Relaxed surfaces of AlOCl (Pmmn)

Miller indices refer to the conventional cell with roughly a = 3.6 Å, b = 3.1 Å, c = 7.7 Å. A slab's termination, or an adsorbate's site, needn't be the most stable one. Unless it was free, the lattice is the bulk crystal's, which may come from another functional.

A (001) slab (4 Al, 4 Cl and 4 O atoms), relaxed in r2SCAN+rVV10:
12
Lattice="3.142 0 0 0 3.6113 0 0 0 26.6939" pbc="T T F"
Cl 0.785 0.903 6.96
Al 2.356 0.903 8.632
O 2.356 2.708 9.068
O 0.785 0.903 9.84
Al 0.785 2.708 10.276
Cl 2.356 2.708 11.948
Cl 0.785 0.903 14.746
Al 2.356 0.903 16.418
O 2.356 2.708 16.854
O 0.785 0.903 17.626
Al 0.785 2.708 18.062
Cl 2.356 2.708 19.734

A (001) slab (6 Al, 6 Cl and 6 O atoms), relaxed in r2SCAN+rVV10 with the first 6 atoms held:
18
Lattice="3.142 0 0 0 3.6113 0 0 0 34.4797" pbc="T T F"
Cl 0.785 0.903 14.746
Al 2.356 0.903 16.418
O 2.356 2.708 16.854
O 0.785 0.903 17.626
Al 0.785 2.708 18.062
Cl 2.356 2.708 19.734
Cl 0.785 0.903 6.96
Al 2.356 0.903 8.632
O 2.356 2.708 9.068
O 0.785 0.903 9.84
Al 0.785 2.708 10.276
Cl 2.356 2.708 11.948
Cl 0.785 0.903 22.532
Al 2.356 0.903 24.204
O 2.356 2.708 24.639
O 0.785 0.903 25.412
Al 0.785 2.708 25.848
Cl 2.356 2.708 27.52
